Relaxed structures from a DFT study of MoO2F2 adsorbed on Mo(321)

They can include metastable forms and reference structures, such as a clean host or a free molecule. Learned potentials proposed many of the starting structures, and made any amorphous part.

A slab (F2Mo67O2), relaxed in rev-vdW-DF2 with the first 30 atoms held:
71
Lattice="9.9571 0 0 -1.9914 11.1768 0 0 0 22.5" pbc="T T F"
Mo 0 0 6
Mo 7.966 1.863 6
Mo 5.974 3.726 6
Mo 3.983 5.588 6
Mo 1.991 7.451 6
Mo 0 9.314 6
Mo 2.987 0.532 6.841
Mo 0.996 2.395 6.841
Mo 8.961 4.258 6.841
Mo 6.97 6.121 6.841
Mo 4.978 7.983 6.841
Mo 2.987 9.846 6.841
Mo 5.974 1.065 7.683
Mo 3.983 2.927 7.683
Mo 1.991 4.79 7.683
Mo 0 6.653 7.683
Mo 7.966 8.516 7.683
Mo 5.974 10.379 7.683
Mo 8.961 1.597 8.525
Mo 6.97 3.46 8.525
Mo 4.978 5.322 8.525
Mo 2.987 7.185 8.525
Mo 0.996 9.048 8.525
Mo -0.996 10.911 8.525
Mo 3.983 0.266 9.366
Mo 1.991 2.129 9.366
Mo 0 3.992 9.366
Mo 7.966 5.854 9.366
Mo 5.974 7.717 9.366
Mo 3.983 9.58 9.366
Mo 6.983 0.798 10.182
Mo 5.003 2.67 10.212
Mo 3.006 4.523 10.207
Mo 1.012 6.38 10.213
Mo -0.981 8.248 10.216
Mo 6.993 10.108 10.216
Mo 0.045 1.315 11.074
Mo 8.016 3.154 11.086
Mo 6.032 5.028 11.072
Mo 4.029 6.892 11.069
Mo 2.033 8.758 11.052
Mo 0.027 10.632 11.071
Mo 4.989 0.006 11.849
Mo 3.039 1.867 11.891
Mo 1.03 3.696 11.924
Mo -0.969 5.539 11.926
Mo 7.008 7.445 11.936
Mo 4.993 9.311 11.888
Mo 7.974 0.499 12.73
Mo 0.052 7.942 12.743
Mo 5.988 2.369 12.752
Mo 4.006 4.274 12.757
Mo 2.007 6.099 12.756
Mo 8.051 9.835 12.831
Mo 1.063 10.402 13.446
Mo 6.968 4.815 13.494
Mo 4.955 6.662 13.489
Mo 2.954 8.542 13.464
Mo 1.072 1.123 13.555
Mo 8.91 2.92 13.65
Mo 4.043 1.593 14.226
Mo 2.03 3.481 14.227
Mo -0.032 5.314 14.227
Mo 8.005 7.262 14.254
Mo 5.797 9.041 14.269
Mo 3.921 10.963 14.351
O 7.734 9.308 14.939
Mo 8.937 0.085 15.102
F 0.863 0.621 15.627
F 8.455 2.01 15.636
O 5.216 10.488 15.766

A slab (F2Mo67O2), relaxed in rev-vdW-DF2 with the first 30 atoms held:
71
Lattice="9.9571 0 0 -1.9914 11.1768 0 0 0 22.5" pbc="T T F"
Mo 0 0 6
Mo 7.966 1.863 6
Mo 5.974 3.726 6
Mo 3.983 5.588 6
Mo 1.991 7.451 6
Mo 0 9.314 6
Mo 2.987 0.532 6.841
Mo 0.996 2.395 6.841
Mo 8.961 4.258 6.841
Mo 6.97 6.121 6.841
Mo 4.978 7.983 6.841
Mo 2.987 9.846 6.841
Mo 5.974 1.065 7.683
Mo 3.983 2.927 7.683
Mo 1.991 4.79 7.683
Mo 0 6.653 7.683
Mo 7.966 8.516 7.683
Mo 5.974 10.379 7.683
Mo 8.961 1.597 8.525
Mo 6.97 3.46 8.525
Mo 4.978 5.322 8.525
Mo 2.987 7.185 8.525
Mo 0.996 9.048 8.525
Mo -0.996 10.911 8.525
Mo 3.983 0.266 9.366
Mo 1.991 2.129 9.366
Mo 0 3.992 9.366
Mo 7.966 5.854 9.366
Mo 5.974 7.717 9.366
Mo 3.983 9.58 9.366
Mo 6.974 0.8 10.201
Mo 4.996 2.654 10.215
Mo 3.021 4.524 10.225
Mo 1.018 6.381 10.202
Mo -0.981 8.241 10.203
Mo 6.994 10.102 10.184
Mo 0.052 1.326 11.091
Mo 8.012 3.169 11.088
Mo 6.025 5.019 11.097
Mo 4.037 6.889 11.065
Mo 2.026 8.751 11.057
Mo 0.033 10.635 11.065
Mo 3.042 1.858 11.903
Mo 1.062 3.707 11.898
Mo -0.956 5.554 11.917
Mo 6.996 7.445 11.907
Mo 5.006 9.281 11.905
Mo 2.993 11.168 11.876
Mo 7.985 0.465 12.649
Mo 0.016 7.968 12.744
Mo 7.975 9.821 12.743
Mo 6.015 2.371 12.828
Mo 4.018 4.242 12.78
Mo 2.028 6.123 12.755
Mo 4.981 6.697 13.506
Mo 2.94 8.504 13.477
Mo 0.936 10.39 13.473
Mo 0.964 1.03 13.579
Mo 9.011 2.971 13.62
Mo 6.95 4.898 13.57
Mo 2.032 3.474 14.213
Mo 0.031 5.347 14.215
Mo 7.941 7.205 14.231
Mo 3.856 10.823 14.19
Mo 3.86 1.575 14.313
Mo 6.015 9.11 14.327
O 7.079 3.117 14.634
O 9.542 1.502 15.035
Mo 7.597 1.226 15.128
F 5.516 1.028 15.861
F 6.055 10.501 15.993

A slab (F2Mo67O2), relaxed in rev-vdW-DF2 with the first 30 atoms held:
71
Lattice="9.9571 0 0 -1.9914 11.1768 0 0 0 22.5" pbc="T T F"
Mo 0 0 6
Mo 7.966 1.863 6
Mo 5.974 3.726 6
Mo 3.983 5.588 6
Mo 1.991 7.451 6
Mo 0 9.314 6
Mo 2.987 0.532 6.841
Mo 0.996 2.395 6.841
Mo 8.961 4.258 6.841
Mo 6.97 6.121 6.841
Mo 4.978 7.983 6.841
Mo 2.987 9.846 6.841
Mo 5.974 1.065 7.683
Mo 3.983 2.927 7.683
Mo 1.991 4.79 7.683
Mo 0 6.653 7.683
Mo 7.966 8.516 7.683
Mo 5.974 10.379 7.683
Mo 8.961 1.597 8.525
Mo 6.97 3.46 8.525
Mo 4.978 5.322 8.525
Mo 2.987 7.185 8.525
Mo 0.996 9.048 8.525
Mo -0.996 10.911 8.525
Mo 3.983 0.266 9.366
Mo 1.991 2.129 9.366
Mo 0 3.992 9.366
Mo 7.966 5.854 9.366
Mo 5.974 7.717 9.366
Mo 3.983 9.58 9.366
Mo 6.987 0.794 10.211
Mo 4.998 2.661 10.2
Mo 3.002 4.528 10.206
Mo 1.009 6.387 10.219
Mo -0.973 8.244 10.222
Mo 6.98 10.105 10.177
Mo 8.012 3.162 11.046
Mo 0.037 1.298 11.057
Mo 6.004 5.028 11.057
Mo 4.014 6.922 11.09
Mo 2.031 8.77 11.107
Mo 0.042 10.618 11.097
Mo 3.024 1.851 11.907
Mo 1.034 3.69 11.889
Mo -0.966 5.56 11.901
Mo 6.984 7.419 11.888
Mo 5.022 9.305 11.881
Mo 3.043 11.152 11.898
Mo 8.001 0.507 12.74
Mo 4.025 4.258 12.738
Mo 2.034 6.056 12.75
Mo 7.976 9.811 12.72
Mo 5.996 2.38 12.773
Mo 0.009 7.893 12.85
Mo 8.947 2.92 13.473
Mo 6.933 4.773 13.484
Mo 4.966 6.731 13.487
Mo 0.968 1.126 13.6
Mo 2.914 8.505 13.6
Mo 0.986 10.489 13.566
Mo 4.029 1.663 14.218
Mo 1.987 3.489 14.223
Mo -0.018 5.205 14.236
Mo 4.011 10.893 14.193
Mo 7.912 6.978 14.289
Mo 5.973 9.095 14.307
O 0.995 8.7 14.612
Mo -0.936 9.423 15.068
O 1.731 0.084 15.184
F 7.175 9.874 15.93
F -1.226 7.652 16.105

A slab (F2Mo67O2), relaxed in rev-vdW-DF2 with the first 30 atoms held:
71
Lattice="9.9571 0 0 -1.9914 11.1768 0 0 0 22.5" pbc="T T F"
Mo 0 0 6
Mo 7.966 1.863 6
Mo 5.974 3.726 6
Mo 3.983 5.588 6
Mo 1.991 7.451 6
Mo 0 9.314 6
Mo 2.987 0.532 6.841
Mo 0.996 2.395 6.841
Mo 8.961 4.258 6.841
Mo 6.97 6.121 6.841
Mo 4.978 7.983 6.841
Mo 2.987 9.846 6.841
Mo 5.974 1.065 7.683
Mo 3.983 2.927 7.683
Mo 1.991 4.79 7.683
Mo 0 6.653 7.683
Mo 7.966 8.516 7.683
Mo 5.974 10.379 7.683
Mo 8.961 1.597 8.525
Mo 6.97 3.46 8.525
Mo 4.978 5.322 8.525
Mo 2.987 7.185 8.525
Mo 0.996 9.048 8.525
Mo -0.996 10.911 8.525
Mo 3.983 0.266 9.366
Mo 1.991 2.129 9.366
Mo 0 3.992 9.366
Mo 7.966 5.854 9.366
Mo 5.974 7.717 9.366
Mo 3.983 9.58 9.366
Mo 6.991 0.801 10.214
Mo 4.989 2.652 10.22
Mo 3 4.513 10.202
Mo 1.021 6.383 10.218
Mo -0.977 8.253 10.202
Mo 6.987 10.117 10.212
Mo 2.039 8.752 11.048
Mo 0.036 1.321 11.082
Mo 8.007 3.186 11.093
Mo 6.016 5.023 11.05
Mo 4.023 6.885 11.076
Mo 0.031 10.62 11.071
Mo 2.996 1.866 11.9
Mo 1.033 3.723 11.883
Mo -0.946 5.583 11.888
Mo 7.007 7.424 11.911
Mo 5.014 9.324 11.879
Mo 3.007 11.143 11.911
Mo 7.969 9.836 12.749
Mo 7.991 0.511 12.783
Mo 6.02 2.306 12.804
Mo 3.995 4.221 12.769
Mo 2 6.077 12.75
Mo 0.011 7.977 12.764
Mo 0.922 10.348 13.44
Mo 0.997 1.129 13.483
Mo 8.972 2.959 13.524
Mo 6.942 4.8 13.537
Mo 4.934 6.794 13.528
Mo 2.966 8.53 13.479
Mo -0.021 5.293 14.201
Mo 7.984 7.193 14.215
Mo 5.949 9.055 14.224
Mo 3.966 1.547 14.332
Mo 3.92 10.798 14.303
Mo 2.036 3.458 14.392
O 5.047 5.029 14.539
Mo 5.606 3.277 15.266
O 3.528 3.08 15.663
F 4.861 0.3 15.925
F 6.619 2.547 16.647

A slab (F2Mo67O2), relaxed in rev-vdW-DF2 with the first 30 atoms held:
71
Lattice="9.9571 0 0 -1.9914 11.1768 0 0 0 22.5" pbc="T T F"
Mo 0 0 6
Mo 7.966 1.863 6
Mo 5.974 3.726 6
Mo 3.983 5.588 6
Mo 1.991 7.451 6
Mo 0 9.314 6
Mo 2.987 0.532 6.841
Mo 0.996 2.395 6.841
Mo 8.961 4.258 6.841
Mo 6.97 6.121 6.841
Mo 4.978 7.983 6.841
Mo 2.987 9.846 6.841
Mo 5.974 1.065 7.683
Mo 3.983 2.927 7.683
Mo 1.991 4.79 7.683
Mo 0 6.653 7.683
Mo 7.966 8.516 7.683
Mo 5.974 10.379 7.683
Mo 8.961 1.597 8.525
Mo 6.97 3.46 8.525
Mo 4.978 5.322 8.525
Mo 2.987 7.185 8.525
Mo 0.996 9.048 8.525
Mo -0.996 10.911 8.525
Mo 3.983 0.266 9.366
Mo 1.991 2.129 9.366
Mo 0 3.992 9.366
Mo 7.966 5.854 9.366
Mo 5.974 7.717 9.366
Mo 3.983 9.58 9.366
Mo 6.993 0.791 10.198
Mo 4.987 2.653 10.194
Mo 3.003 4.513 10.22
Mo 1.025 6.382 10.223
Mo -0.974 8.247 10.2
Mo 6.983 10.113 10.21
Mo 0.03 1.336 11.092
Mo 8.014 3.177 11.091
Mo 6.025 5.031 11.055
Mo 4.028 6.877 11.096
Mo 2.041 8.747 11.064
Mo 0.025 10.608 11.063
Mo 2.987 1.837 11.883
Mo 1.034 3.717 11.9
Mo -0.92 5.563 11.887
Mo 7.015 7.436 11.905
Mo 5.004 9.3 11.903
Mo 3.015 11.125 11.891
Mo 7.979 0.504 12.746
Mo 5.974 2.333 12.7
Mo 7.977 9.845 12.746
Mo 4.002 4.242 12.783
Mo 2.018 6.084 12.782
Mo 0.024 7.962 12.766
Mo 0.946 1.14 13.487
Mo 6.965 4.864 13.472
Mo 2.986 8.541 13.513
Mo 0.947 10.313 13.479
Mo 4.967 6.734 13.561
Mo 8.902 2.931 13.663
Mo 3.852 1.42 14.205
Mo 0.021 5.287 14.212
Mo 8.004 7.203 14.221
Mo 5.955 9.038 14.219
Mo 4.001 10.92 14.324
Mo 2.045 3.455 14.373
O 5.213 4.909 14.581
Mo 5.746 2.98 15.093
O 3.683 2.953 15.522
F 7.816 2.908 15.564
F 6.072 1.046 15.999
